Relaxed point defects in LiSiGe2P3 (Pmc21)

Each is one defect in a periodic cell, named by the atoms that it adds and removes. Nearby atoms may have rearranged, and its site needn't be the most stable one. Unless it was free, the lattice is the bulk crystal's, which may come from another functional.

One interstitial Ge atom (Ge17Li8P24Si8, charge -2), loosely relaxed in r2SCAN:
57
Lattice="7.1648 7.9694 0 7.1648 -7.9694 0 7.1648 0 -9.8559" pbc="T T T"
Si 14.33 6.013 -9.779
P 14.324 -5.932 -9.713
Si 10.738 -1.677 -9.681
Si 17.923 -1.677 -9.681
Si 14.329 -1.567 -9.668
P 14.329 0.522 -8.873
P 10.696 0.403 -8.827
P 17.962 0.402 -8.825
Li 12.476 2.777 -8.811
Li 16.193 2.773 -8.818
Ge 7.16 0.071 -8.702
Li 12.602 -4.946 -8.368
Li 8.882 3.031 -8.376
P 14.33 4.568 -8.084
P 10.784 -3.192 -8.043
P 14.329 -2.984 -7.957
P 10.711 4.778 -8.042
Ge 12.529 -0.009 -7.415
Ge 16.129 -0.01 -7.415
Ge 9.026 -0.245 -7.27
Ge 12.464 7.723 -7.265
Ge 8.967 -2.684 -6.566
Ge 12.528 5.282 -6.561
Ge 12.523 -2.38 -6.55
Ge 16.136 -2.381 -6.55
P 12.543 -6.188 -6.103
P 8.95 1.782 -6.108
P 12.533 1.929 -6.088
P 16.128 1.93 -6.089
Si 10.769 -6.34 -4.751
Si 10.723 1.637 -4.753
Si 7.166 1.551 -4.744
Si 14.332 1.595 -4.725
Li 12.562 -2.875 -3.901
P 14.334 -0.493 -3.885
P 3.576 -0.44 -3.865
P 10.756 -0.434 -3.864
Li 8.901 5.109 -3.913
P 7.169 -0.478 -3.815
Li 5.423 -2.958 -3.725
Li 8.914 -2.929 -3.737
P 10.825 -4.664 -3.356
P 10.658 3.32 -3.37
P 7.163 3.16 -3.184
P 7.166 -4.856 -3.085
Ge 1.782 0.025 -2.375
Ge 12.553 0.021 -2.376
Ge 5.349 0.09 -2.388
Ge 8.985 0.099 -2.384
Ge 5.298 2.639 -1.76
Ge 9.034 2.654 -1.764
Ge 8.979 -5.503 -1.551
Ge 12.523 2.455 -1.541
P 12.491 -2.098 -1.246
P 5.383 -1.953 -1.155
P 8.948 -1.948 -1.155
P 9.005 5.875 -1.245

One interstitial Ge atom (Ge17Li8P24Si8, charge -4), loosely relaxed in r2SCAN:
57
Lattice="7.1648 7.9694 0 7.1648 -7.9694 0 7.1648 0 -9.8559" pbc="T T T"
Si 14.43 -1.752 -9.851
Si 10.96 -1.562 -9.771
Si 17.934 -1.768 -9.709
Si 14.44 6.405 -9.713
Ge 14.587 0.643 -9.444
P 10.601 0.661 -9.344
P 17.983 0.358 -8.89
Li 16.192 3.002 -8.873
Li 12.691 -5.295 -8.795
Li 16.142 -4.942 -8.815
P 7.265 0.463 -8.791
P 12.503 -0.141 -8.65
Li 12.673 2.748 -8.539
P 10.814 -3.16 -8.149
P 14.355 -3.167 -8.07
P 14.405 4.825 -8.114
P 10.859 4.771 -8.004
Ge 16.091 -0.028 -7.546
Ge 12.632 7.85 -7.395
Ge 9.381 -0.065 -7.316
Ge 9.033 -2.497 -6.66
Ge 16.16 -2.436 -6.656
Ge 12.666 5.445 -6.575
Ge 12.58 -2.915 -6.459
Ge 11.9 -0.451 -6.462
P 12.593 -6.087 -6.126
P 9.051 1.945 -6.089
P 16.166 1.89 -6.145
P 12.575 1.776 -6.029
Si 10.79 -6.399 -4.799
Si 7.262 1.632 -4.758
Si 14.398 1.57 -4.764
Si 10.777 1.704 -4.647
P 3.658 -0.5 -3.962
Li 5.535 -2.835 -3.881
P 14.38 -0.491 -3.894
Li 8.902 5.259 -3.88
Li 9.103 -2.686 -3.754
P 7.357 -0.361 -3.789
Li 12.511 -2.857 -3.69
P 10.732 -0.332 -3.711
P 7.235 -4.785 -3.21
P 10.777 -4.835 -3.181
P 7.159 3.285 -3.24
P 10.873 3.376 -3.207
Ge 1.873 0.042 -2.452
Ge 5.448 0.019 -2.479
Ge 12.614 0.099 -2.389
Ge 9.009 0.245 -2.119
Ge 9.025 2.76 -1.818
Ge 8.979 -5.452 -1.681
Ge 5.424 2.516 -1.703
Ge 12.621 2.612 -1.72
P 5.454 -2.073 -1.389
P 12.622 -1.921 -1.17
P 9.016 5.986 -1.208
P 9.091 -2.517 -1.076

One interstitial Ge atom (Ge17Li8P24Si8, charge +1, atomic moments summing to 0.4 μB), loosely relaxed in r2SCAN:
57
Lattice="7.1648 7.9694 0 7.1648 -7.9694 0 7.1648 0 -9.8559" pbc="T T T"
Si 14.29 -1.636 -9.666
Si 10.692 -1.642 -9.617
Si 17.861 -1.497 -9.604
Si 14.297 6.337 -9.599
Ge 15.971 -4.928 -8.813
P 7.127 0.448 -8.756
P 10.696 0.433 -8.763
P 14.277 0.414 -8.769
Li 12.377 -5.138 -8.665
P 17.865 0.514 -8.704
Li 16.109 2.862 -8.668
Li 12.709 2.757 -8.635
P 10.712 4.818 -8.079
P 10.687 -3.179 -7.997
P 14.299 -3.176 -8.048
P 14.302 4.796 -7.986
Ge 8.913 -0.081 -7.296
Ge 12.482 -0.117 -7.297
Ge 16.059 -0.09 -7.296
Ge 12.513 7.878 -7.276
Ge 12.47 -2.587 -6.511
Ge 8.917 -2.509 -6.503
Ge 16.089 -2.546 -6.525
Ge 12.512 5.404 -6.515
P 12.485 1.898 -6.059
P 12.51 -6.053 -6.04
P 8.91 1.918 -6.039
P 16.064 1.893 -6.027
Si 10.708 -6.45 -4.729
Si 7.132 1.568 -4.687
Si 10.697 1.573 -4.697
Si 14.267 1.553 -4.7
P 3.562 -0.566 -3.9
P 7.125 -0.521 -3.875
P 10.714 -0.508 -3.866
P 14.244 -0.543 -3.887
Li 8.897 -2.934 -3.762
Li 12.519 -2.912 -3.719
Li 8.929 4.991 -3.741
Li 12.458 5.04 -3.741
P 7.108 -4.865 -3.085
P 10.702 -4.923 -3.099
P 7.109 3.109 -3.063
P 10.71 3.126 -3.084
Ge 8.906 7.865 -2.459
Ge 5.33 -0.06 -2.417
Ge 8.917 0.036 -2.428
Ge 12.489 0.023 -2.398
Ge 8.863 -5.662 -1.708
Ge 5.361 2.347 -1.637
Ge 8.922 2.475 -1.61
Ge 12.485 2.472 -1.604
P 5.318 -2.011 -1.112
P 8.942 -1.953 -1.112
P 12.481 -1.928 -1.072
P 8.903 5.944 -1.103
Li 10.721 -3.928 -0.786

One interstitial Ge atom (Ge17Li8P24Si8, charge +3, atomic moments summing to 0.6 μB), loosely relaxed in r2SCAN:
57
Lattice="7.1648 7.9694 0 7.1648 -7.9694 0 7.1648 0 -9.8559" pbc="T T T"
Si 10.729 -1.563 -9.686
Si 14.329 -1.557 -9.677
Si 17.929 -1.562 -9.686
P 7.165 0.598 -9.019
P 10.779 0.539 -8.896
P 14.331 0.531 -8.863
P 17.881 0.54 -8.895
Li 12.617 -4.96 -8.766
Li 16.039 -4.96 -8.765
Li 12.477 2.862 -8.762
Li 16.18 2.863 -8.761
P 14.328 4.886 -8.312
P 10.737 -3.08 -8.008
P 14.328 -3.068 -8.042
P 10.755 4.889 -8.009
Ge 12.568 -7.81 -7.528
Ge 8.928 0.158 -7.529
Ge 12.546 0.017 -7.396
Ge 16.114 0.016 -7.395
Ge 8.848 -2.248 -6.896
Ge 12.643 5.723 -6.896
Ge 12.554 -2.393 -6.552
Ge 16.103 -2.394 -6.553
P 12.552 -5.948 -6.131
P 8.94 2.02 -6.131
P 12.53 2.002 -6.124
P 16.128 2.002 -6.124
Ge 7.163 -2.632 -4.944
Si 10.759 -6.345 -4.805
Si 10.734 1.625 -4.806
Si 14.329 1.638 -4.803
Si 7.163 1.658 -4.801
P 3.599 -0.446 -3.952
P 10.729 -0.444 -3.951
P 14.329 -0.419 -3.934
Li 12.645 -2.891 -3.821
P 7.164 -0.39 -3.825
Li 8.849 5.079 -3.821
Li 9.569 -2.755 -3.542
Li 11.924 5.214 -3.541
P 7.166 -4.772 -3.16
P 10.801 -4.833 -3.158
P 10.693 3.137 -3.158
P 7.165 3.146 -3.142
Ge 8.972 -7.874 -2.496
Ge 12.521 0.095 -2.495
Ge 5.32 0.068 -2.395
Ge 9.008 0.07 -2.395
Ge 8.995 -5.42 -1.691
Ge 5.382 2.528 -1.659
Ge 8.947 2.528 -1.657
Ge 12.501 2.551 -1.694
P 12.503 -1.909 -1.253
P 8.989 6.062 -1.253
P 5.363 -1.94 -1.146
P 8.965 -1.939 -1.146
Si 7.164 6.463 -0.016

One interstitial Ge atom (Ge17Li8P24Si8, charge -1, atomic moments summing to 0.5 μB), loosely relaxed in r2SCAN:
57
Lattice="7.1648 7.9694 0 7.1648 -7.9694 0 7.1648 0 -9.8559" pbc="T T T"
P 14.326 -5.917 -9.812
Si 14.33 6.055 -9.783
Si 10.74 -1.656 -9.685
Si 17.919 -1.655 -9.683
Si 14.329 -1.569 -9.642
P 10.709 0.428 -8.839
P 17.951 0.43 -8.838
P 14.33 0.523 -8.846
Li 12.49 2.798 -8.774
Li 16.173 2.797 -8.775
Ge 7.161 0.116 -8.707
Li 12.628 -4.907 -8.371
Li 8.859 3.065 -8.372
P 14.329 4.614 -8.083
P 10.777 -3.172 -8.047
P 10.715 4.799 -8.044
P 14.329 -2.972 -7.913
Ge 12.52 -0.006 -7.407
Ge 16.14 -0.008 -7.407
Ge 9.038 -0.194 -7.279
Ge 12.454 7.777 -7.274
Ge 8.962 -2.646 -6.573
Ge 12.531 5.324 -6.572
Ge 12.5 -2.373 -6.527
Ge 16.154 -2.374 -6.524
P 12.543 -6.145 -6.09
P 8.951 1.821 -6.092
P 12.519 1.94 -6.089
P 16.141 1.939 -6.09
Si 14.331 1.58 -4.765
Si 10.768 -6.368 -4.741
Si 7.165 1.554 -4.74
Si 10.726 1.602 -4.741
Li 12.537 -2.902 -3.867
P 3.601 -0.475 -3.877
P 10.728 -0.475 -3.878
P 14.332 -0.513 -3.937
Li 8.949 5.071 -3.868
Li 8.932 -2.92 -3.753
P 7.165 -0.487 -3.837
Li 5.399 -2.932 -3.747
P 10.807 -4.75 -3.253
P 10.687 3.221 -3.253
P 7.165 3.155 -3.169
P 7.166 -4.859 -3.138
Ge 1.78 -0.009 -2.433
Ge 12.552 -0.012 -2.438
Ge 5.367 0.065 -2.389
Ge 8.963 0.064 -2.387
Ge 5.343 2.581 -1.715
Ge 8.986 2.581 -1.716
Ge 8.963 -5.543 -1.642
Ge 12.534 2.417 -1.645
P 12.491 -2.076 -1.246
P 9.004 5.893 -1.246
P 5.391 -1.961 -1.143
P 8.939 -1.962 -1.141

One interstitial Si atom (Ge16Li8P24Si9, charge +2), relaxed in r2SCAN:
57
Lattice="7.1648 7.9694 0 7.1648 -7.9694 0 7.1648 0 -9.8559" pbc="T T T"
Si 14.303 -1.563 -9.843
Si 17.937 -1.564 -9.842
Si 10.776 -1.535 -9.688
Si 14.296 6.434 -9.687
P 14.253 0.566 -9.079
P 17.986 0.565 -9.08
P 7.161 0.538 -8.861
P 10.748 0.539 -8.86
Li 16.118 3.084 -8.856
Li 12.543 -5.073 -8.8
Li 8.98 2.861 -8.757
Li 12.547 2.895 -8.802
P 10.787 -3.083 -8.089
P 14.333 -3.037 -8.149
P 10.74 4.931 -8.149
P 14.29 4.889 -8.084
Ge 16.119 0.197 -7.73
Ge 12.569 0.023 -7.463
Ge 19.67 0.022 -7.463
Ge 8.954 -0.023 -7.412
Si 16.119 -2.13 -7.15
Ge 8.96 -2.457 -6.633
Ge 12.575 -2.393 -6.614
Ge 12.496 5.577 -6.614
P 16.121 2.033 -6.264
P 12.539 -5.985 -6.167
P 12.537 1.984 -6.165
P 8.956 1.951 -6.113
Si 10.715 -6.292 -4.891
Si 14.361 1.675 -4.889
Si 7.149 1.531 -4.818
Si 10.763 1.531 -4.816
Ge 8.961 5.815 -4.721
P 7.125 -0.599 -4.081
P 10.789 -0.599 -4.079
Li 8.955 -2.915 -3.955
P 3.435 -0.391 -3.995
P 14.476 -0.396 -4
Li 12.602 -3.044 -3.862
Li 12.471 4.924 -3.859
P 7.165 -4.786 -3.247
P 10.747 -4.786 -3.248
P 7.131 2.933 -3.091
P 10.776 2.935 -3.088
Li 8.952 4.466 -2.727
Ge 8.956 -0.155 -2.65
Ge 5.351 -0.093 -2.589
Ge 12.565 -0.094 -2.588
Ge 8.952 -7.764 -2.384
Ge 8.957 -5.283 -1.729
Ge 5.281 2.349 -1.733
Ge 12.628 2.349 -1.733
Ge 8.954 2.138 -1.65
P 5.322 -2.027 -1.251
P 8.956 -2.035 -1.269
P 12.586 -2.029 -1.251
P 8.953 6.187 -1.115

One interstitial Si atom (Ge16Li8P24Si9, charge +4), loosely relaxed in r2SCAN:
57
Lattice="7.1648 7.9694 0 7.1648 -7.9694 0 7.1648 0 -9.8559" pbc="T T T"
Si 10.708 -1.622 -9.687
Si 14.329 -1.63 -9.693
Si 14.254 6.339 -9.695
P 17.859 0.54 -9.015
P 7.131 0.481 -8.923
P 10.711 0.482 -8.91
P 14.287 0.474 -8.912
Li 16.018 -5.168 -8.792
Li 12.43 -4.984 -8.753
Li 12.602 2.809 -8.79
Li 16.221 2.96 -8.778
P 10.686 4.83 -8.336
P 10.715 -3.113 -8.035
P 14.342 -3.118 -7.966
P 14.278 4.827 -8.002
Ge 16.113 0.078 -7.519
Ge 19.626 0.125 -7.54
Ge 8.923 -0.022 -7.442
Ge 12.493 -0.02 -7.435
Si 16.224 -2.318 -7.013
Ge 12.372 5.676 -6.938
Ge 8.939 -2.413 -6.56
Ge 12.482 -2.406 -6.541
P 8.887 1.964 -6.176
P 12.522 1.971 -6.177
P 12.468 -6.002 -6.135
P 16.103 1.944 -6.139
Ge 10.659 5.323 -5.041
Si 10.705 1.633 -4.886
Si 10.703 -6.417 -4.809
Si 7.108 1.569 -4.833
Si 14.298 1.572 -4.833
P 7.118 -0.498 -3.979
P 14.286 -0.488 -3.968
P 10.707 -0.398 -3.958
Li 12.35 -2.954 -3.816
Li 9.029 -2.949 -3.832
P 3.533 -0.507 -3.818
Li 5.949 -2.795 -3.595
Li 8.224 5.191 -3.571
P 10.687 3.334 -3.365
P 7.204 -4.869 -3.2
P 7.033 3.089 -3.192
P 10.699 -4.949 -3.133
Ge 8.897 0.086 -2.521
Ge 12.507 0.095 -2.509
Ge 5.408 -0.024 -2.401
Ge 16 -0.013 -2.397
Ge 8.883 2.6 -1.782
Ge 12.515 2.626 -1.785
Ge 8.904 -5.525 -1.659
Ge 5.329 2.433 -1.659
P 8.887 -1.939 -1.291
P 12.523 -1.936 -1.286
P 5.356 -2.031 -1.142
P 8.894 5.947 -1.145
Si 10.702 -1.551 -0.046

One interstitial Si atom (Ge16Li8P24Si9, charge -2), loosely relaxed in r2SCAN:
57
Lattice="7.1648 7.9694 0 7.1648 -7.9694 0 7.1648 0 -9.8559" pbc="T T T"
P 14.325 -6.018 -9.727
Si 10.742 -1.673 -9.677
Si 17.919 -1.674 -9.676
Si 14.33 -1.575 -9.671
Si 14.33 6.061 -9.75
P 14.331 0.51 -8.864
P 10.7 0.403 -8.82
P 17.958 0.402 -8.818
Li 12.493 2.783 -8.793
Li 16.182 2.781 -8.798
Si 7.159 0.092 -8.702
Li 12.597 -4.977 -8.417
Li 8.896 2.994 -8.43
P 14.331 4.587 -8.076
P 10.782 -3.192 -8.041
P 14.329 -3.012 -7.975
P 10.714 4.775 -8.04
Ge 12.532 -0.024 -7.405
Ge 16.127 -0.025 -7.402
Ge 8.997 -0.234 -7.294
Ge 12.493 7.732 -7.287
Ge 8.97 -2.661 -6.563
Ge 12.529 -2.403 -6.555
Ge 16.129 -2.405 -6.557
Ge 12.525 5.304 -6.559
P 12.543 -6.184 -6.108
P 8.95 1.786 -6.113
P 12.535 1.922 -6.087
P 16.125 1.923 -6.086
Si 10.769 -6.348 -4.756
Si 7.166 1.555 -4.751
Si 10.723 1.628 -4.759
Si 14.331 1.603 -4.716
Li 12.561 -2.865 -3.885
P 14.333 -0.469 -3.852
P 3.572 -0.443 -3.861
P 10.756 -0.439 -3.864
Li 8.914 5.118 -3.897
Li 8.925 -2.918 -3.757
P 7.169 -0.477 -3.827
Li 5.411 -2.949 -3.744
P 10.667 3.3 -3.356
P 10.821 -4.679 -3.345
P 7.165 3.161 -3.188
P 7.165 -4.837 -3.082
Ge 12.54 0.047 -2.363
Ge 1.79 0.052 -2.358
Ge 5.354 0.086 -2.395
Ge 8.981 0.094 -2.391
Ge 5.31 2.627 -1.758
Ge 9.025 2.64 -1.761
Ge 8.997 -5.469 -1.564
Ge 12.506 2.485 -1.552
P 12.495 -2.066 -1.231
P 5.383 -1.95 -1.159
P 8.949 -1.947 -1.159
P 9 5.906 -1.229

One interstitial Si atom (Ge16Li8P24Si9, charge -4), loosely relaxed in r2SCAN:
57
Lattice="7.1648 7.9694 0 7.1648 -7.9694 0 7.1648 0 -9.8559" pbc="T T T"
Si 10.721 -1.889 -9.762
Si 14.406 6.097 -9.834
Si 14.353 -1.611 -9.657
Si 17.989 -1.563 -9.618
Li 16.132 -4.32 -9.4
P 10.872 0.313 -9.434
P 14.332 0.461 -8.796
Si 8.91 1.23 -8.838
Li 12.822 -5.407 -8.736
P 18.113 0.461 -8.698
Li 12.479 2.888 -8.634
Li 16.164 2.893 -8.611
P 10.761 -3.231 -7.993
P 14.321 -3.142 -8.041
P 10.769 4.842 -8.028
P 14.325 4.765 -8.037
Ge 12.396 -0.07 -7.514
Ge 16.186 -0.074 -7.387
Ge 5.759 -0.111 -7.202
Ge 8.342 -0.075 -6.988
Ge 12.531 -2.48 -6.59
Ge 16.126 -2.509 -6.582
Ge 8.943 -2.501 -6.542
Ge 12.54 5.444 -6.539
P 12.422 1.86 -6.131
P 16.129 1.881 -6.072
P 12.598 -6.081 -5.982
P 8.892 1.918 -5.828
Si 14.28 1.562 -4.805
Si 10.757 -6.403 -4.705
Si 10.717 1.536 -4.646
Si 7.144 1.617 -4.516
Li 12.587 -2.784 -3.837
Li 5.302 -2.748 -3.844
Li 8.951 -2.74 -3.795
P 7.12 -0.485 -3.764
P 10.772 -0.522 -3.817
P 3.556 -0.442 -3.756
P 14.355 -0.432 -3.819
Li 9.005 5.267 -3.802
P 7.055 -4.696 -3.366
P 10.791 -4.721 -3.244
P 10.755 3.206 -3.143
P 7.122 3.236 -2.988
Ge 8.972 0.099 -2.363
Ge 5.324 0.043 -2.275
Ge 12.601 0.038 -2.307
Ge 8.867 -7.823 -2.177
Ge 8.872 -5.32 -1.948
Ge 12.581 2.579 -1.724
Ge 5.281 2.58 -1.599
Ge 9.005 2.714 -1.545
P 5.458 -2.075 -1.181
P 12.481 -2.094 -1.2
P 9.022 5.43 -1.194
P 9.022 -1.917 -1.064
P 7.177 -7.629 -0.079

One interstitial Si atom (Ge16Li8P24Si9, charge +1, atomic moments summing to 0.5 μB), relaxed in r2SCAN:
57
Lattice="7.1648 7.9694 0 7.1648 -7.9694 0 7.1648 0 -9.8559" pbc="T T T"
Si 14.294 -1.554 -9.848
Si 17.947 -1.554 -9.848
Si 10.77 -1.538 -9.699
Si 14.304 6.431 -9.699
P 14.251 0.567 -9.06
P 17.991 0.567 -9.06
Li 12.537 -5.079 -8.797
Li 16.13 -5.101 -8.788
P 7.167 0.528 -8.85
P 10.743 0.528 -8.848
Li 12.549 2.889 -8.798
Li 16.12 3.076 -8.829
P 14.319 -3.061 -8.193
P 10.757 4.907 -8.195
P 10.773 -3.087 -8.097
P 14.304 4.884 -8.095
Ge 16.121 0.155 -7.722
Ge 12.565 0.009 -7.45
Ge 8.954 -0.024 -7.391
Ge 19.677 0.008 -7.449
Si 16.121 -2.188 -7.194
Ge 8.958 -2.464 -6.626
Ge 12.58 -2.423 -6.625
Ge 12.493 5.547 -6.625
P 12.541 -5.993 -6.158
P 12.534 1.976 -6.157
P 16.119 1.994 -6.247
P 8.955 1.962 -6.105
Si 10.724 -6.333 -4.876
Si 14.351 1.635 -4.875
Si 7.151 1.55 -4.801
Si 10.759 1.55 -4.799
Ge 8.957 5.873 -4.808
P 7.13 -0.563 -4.034
P 10.782 -0.563 -4.034
P 14.421 -0.451 -4.029
P 3.489 -0.449 -4.03
Li 8.954 -2.921 -3.93
Li 12.616 -3.014 -3.839
Li 12.457 4.954 -3.839
P 7.162 -4.808 -3.242
P 10.75 -4.808 -3.241
P 7.132 2.964 -3.075
P 10.78 2.964 -3.074
Li 8.955 4.511 -2.834
Ge 8.957 -0.114 -2.615
Ge 5.357 -0.025 -2.566
Ge 12.555 -0.025 -2.565
Ge 8.955 -7.828 -2.463
Ge 8.955 -5.369 -1.751
Ge 5.294 2.378 -1.697
Ge 12.617 2.378 -1.696
Ge 8.956 2.193 -1.641
P 5.323 -1.984 -1.261
P 8.955 -2.016 -1.262
P 12.588 -1.985 -1.262
P 8.955 6.165 -1.13

One interstitial Si atom (Ge16Li8P24Si9, charge +3, atomic moments summing to 0.6 μB), relaxed in r2SCAN:
57
Lattice="7.1648 7.9694 0 7.1648 -7.9694 0 7.1648 0 -9.8559" pbc="T T T"
Si 10.712 -1.601 -9.687
Si 14.311 -1.603 -9.705
Si 14.271 6.367 -9.702
P 17.861 0.565 -9.057
P 7.16 0.502 -8.919
P 10.713 0.489 -8.877
P 14.26 0.5 -8.921
Li 16.033 -5.156 -8.787
Li 12.457 -4.976 -8.787
Li 12.573 2.82 -8.783
Li 16.175 2.958 -8.796
P 10.693 4.865 -8.349
P 10.718 -3.113 -8.052
P 14.349 -3.094 -7.99
P 14.267 4.853 -8.017
Ge 16.111 0.101 -7.556
Ge 19.625 0.14 -7.571
Ge 8.924 -0.024 -7.414
Ge 12.499 -0.021 -7.412
Si 16.226 -2.27 -7.031
Ge 12.369 5.716 -6.93
Ge 8.934 -2.432 -6.57
Ge 12.494 -2.422 -6.555
P 12.48 -5.983 -6.153
P 16.092 1.967 -6.16
P 8.911 1.96 -6.14
P 12.503 1.964 -6.141
Ge 10.636 5.343 -5.047
Si 10.701 -6.351 -4.825
Si 7.108 1.572 -4.832
Si 10.707 1.587 -4.814
Si 14.301 1.574 -4.83
P 7.087 -0.507 -3.992
P 10.708 -0.479 -3.961
P 14.317 -0.499 -3.98
P 3.532 -0.435 -3.863
Li 9 -2.936 -3.847
Li 12.377 -2.942 -3.835
Li 5.865 -2.827 -3.593
Li 8.3 5.155 -3.539
P 7.168 -4.881 -3.186
P 10.699 -4.865 -3.165
P 7.067 3.075 -3.176
P 10.702 3.135 -3.169
Ge 8.883 0.027 -2.54
Ge 12.523 0.031 -2.528
Ge 5.377 0.006 -2.423
Ge 16.029 0.021 -2.414
Ge 8.914 -5.482 -1.685
Ge 5.315 2.47 -1.684
Ge 8.875 2.471 -1.718
Ge 12.535 2.483 -1.716
P 8.875 -1.962 -1.282
P 12.537 -1.964 -1.276
P 5.342 -1.998 -1.158
P 8.91 5.982 -1.155
Si 10.704 -1.536 -0.063

One interstitial Si atom (Ge16Li8P24Si9, charge -1, atomic moments summing to 0.5 μB), loosely relaxed in r2SCAN:
57
Lattice="7.1648 7.9694 0 7.1648 -7.9694 0 7.1648 0 -9.8559" pbc="T T T"
P 14.318 -5.998 -9.806
Si 14.33 6.087 -9.76
Si 10.743 -1.651 -9.682
Si 17.916 -1.652 -9.68
Si 14.33 -1.572 -9.647
P 10.713 0.432 -8.837
P 17.947 0.43 -8.833
P 14.33 0.517 -8.843
Li 12.499 2.803 -8.764
Li 16.165 2.803 -8.762
Si 7.155 0.123 -8.714
Li 12.616 -4.929 -8.406
Li 8.872 3.039 -8.418
P 14.328 4.626 -8.075
P 10.775 -3.167 -8.044
P 10.717 4.8 -8.043
P 14.33 -2.991 -7.932
Ge 12.523 -0.013 -7.4
Ge 16.136 -0.014 -7.398
Ge 9.009 -0.176 -7.308
Ge 12.48 7.786 -7.298
Ge 8.96 -2.62 -6.575
Ge 12.53 5.343 -6.57
Ge 12.51 -2.388 -6.533
Ge 16.149 -2.389 -6.53
P 12.545 -6.145 -6.095
P 8.952 1.828 -6.096
P 12.523 1.936 -6.083
P 16.138 1.936 -6.086
Si 14.332 1.583 -4.752
Si 10.77 -6.373 -4.744
Si 7.166 1.557 -4.744
Si 10.726 1.595 -4.743
Li 12.541 -2.893 -3.859
P 3.599 -0.477 -3.874
P 10.728 -0.48 -3.879
P 14.334 -0.501 -3.911
Li 8.955 5.082 -3.857
Li 5.394 -2.926 -3.757
Li 8.939 -2.912 -3.767
P 7.166 -0.486 -3.843
P 10.81 -4.753 -3.256
P 7.167 3.155 -3.171
P 10.69 3.211 -3.245
P 7.169 -4.85 -3.127
Ge 1.789 0.012 -2.419
Ge 12.542 -0.002 -2.429
Ge 5.37 0.064 -2.393
Ge 8.962 0.06 -2.39
Ge 5.347 2.576 -1.718
Ge 8.982 2.572 -1.714
Ge 8.982 -5.518 -1.639
Ge 12.528 2.427 -1.649
P 12.495 -2.059 -1.233
P 9 5.914 -1.233
P 5.39 -1.959 -1.145
P 8.94 -1.963 -1.144

One interstitial P atom (Ge16Li8P25Si8, charge +1), loosely relaxed in r2SCAN:
57
Lattice="7.1648 7.9694 0 7.1648 -7.9694 0 7.1648 0 -9.8559" pbc="T T T"
Si 14.27 -1.574 -9.787
Si 10.715 -1.584 -9.697
Si 17.883 -1.604 -9.671
Si 14.283 6.402 -9.653
P 14.226 0.545 -8.981
P 17.96 0.521 -8.919
Li 16.017 3.062 -8.866
Li 12.436 -5.138 -8.782
P 7.141 0.5 -8.8
P 10.727 0.476 -8.809
Li 12.513 2.827 -8.737
Li 8.909 2.901 -8.662
P 10.652 -3.181 -8.184
P 14.244 -3.113 -8.182
P 14.249 4.853 -8.049
P 10.646 4.91 -7.927
Ge 16.073 0.221 -7.586
Ge 8.94 -0.061 -7.353
Ge 12.535 -0.077 -7.387
Ge 5.352 -0.014 -7.345
Ge 15.903 -2.106 -6.87
Ge 12.447 -2.574 -6.648
Ge 8.94 -2.521 -6.622
Ge 12.502 5.532 -6.519
P 12.554 -5.996 -6.075
P 8.953 1.924 -6.057
P 12.528 1.936 -6.128
P 16.146 2.055 -6.136
Si 10.757 -6.343 -4.756
P 14.89 -2.247 -4.79
Si 10.766 1.527 -4.763
Si 14.346 1.723 -4.828
Si 7.168 1.556 -4.714
P 10.8 -0.585 -3.982
Li 12.558 -3.065 -3.874
Li 9.019 -2.901 -3.886
P 3.564 -0.456 -3.933
P 7.155 -0.547 -3.939
P 14.481 -0.317 -3.871
Li 12.534 5.022 -3.776
Li 9.165 4.761 -3.181
P 7.181 -4.787 -3.148
P 10.789 -4.789 -3.146
P 10.8 2.98 -3.076
P 7.187 2.991 -2.999
Ge 8.987 -0.091 -2.514
Ge 12.547 -0.07 -2.475
Ge 5.362 0.015 -2.482
Ge 1.898 0.155 -2.366
Ge 9.009 -5.357 -1.652
Ge 12.611 2.382 -1.666
Ge 8.994 2.273 -1.616
Ge 5.352 2.409 -1.62
P 5.313 -1.974 -1.221
P 8.945 -2.02 -1.178
P 12.526 -2.027 -1.15
P 8.913 6.126 -1.145

One interstitial P atom (Ge16Li8P25Si8, charge +3), loosely relaxed in r2SCAN:
57
Lattice="7.1648 7.9694 0 7.1648 -7.9694 0 7.1648 0 -9.8559" pbc="T T T"
Si 10.761 -1.595 -9.63
Si 17.898 -1.596 -9.628
Si 14.329 6.41 -9.624
P 14.329 0.647 -9.108
P 10.671 0.533 -8.896
P 17.987 0.531 -8.892
P 7.164 0.518 -8.801
Li 12.604 3.07 -8.826
Li 16.055 3.067 -8.825
Li 12.495 -5.138 -8.716
Li 8.997 2.83 -8.717
P 14.331 -3.046 -8.278
P 14.33 4.881 -8.001
P 10.798 -3.073 -7.893
P 10.695 4.894 -7.893
Ge 12.567 0.273 -7.592
Ge 16.09 0.27 -7.591
Ge 5.384 -0.001 -7.336
Ge 8.946 -0.002 -7.338
Ge 12.713 -2.072 -6.917
Ge 15.948 -2.076 -6.913
Ge 8.934 -2.405 -6.491
Ge 12.559 5.565 -6.493
P 12.523 2.066 -6.115
P 16.138 2.065 -6.117
P 12.558 -6.006 -6.037
P 8.938 1.96 -6.038
P 14.327 -2.195 -5.077
Si 10.741 -6.419 -4.767
Si 10.756 1.55 -4.766
Si 14.331 1.73 -4.822
Si 7.166 1.498 -4.696
P 3.513 -0.583 -4.033
P 7.166 -0.631 -3.965
P 10.819 -0.584 -4.033
P 14.33 -0.339 -3.889
Li 8.986 -3.004 -3.791
Li 12.517 4.968 -3.793
Li 12.623 -3.277 -3.329
Li 8.872 4.693 -3.332
P 10.742 -4.935 -3.106
P 7.165 -4.825 -3.12
P 10.755 3.036 -3.106
P 7.165 2.853 -2.921
Ge 5.317 -0.132 -2.56
Ge 9.015 -0.135 -2.559
Ge 1.87 -0.037 -2.424
Ge 12.461 -0.036 -2.424
Ge 8.951 -5.534 -1.655
Ge 12.544 2.438 -1.654
Ge 5.298 2.214 -1.597
Ge 9.034 2.212 -1.6
P 5.323 -2.04 -1.194
P 9.007 -2.044 -1.192
P 12.541 -2.005 -1.09
P 8.951 5.964 -1.09
Si 7.165 -1.506 -0.032
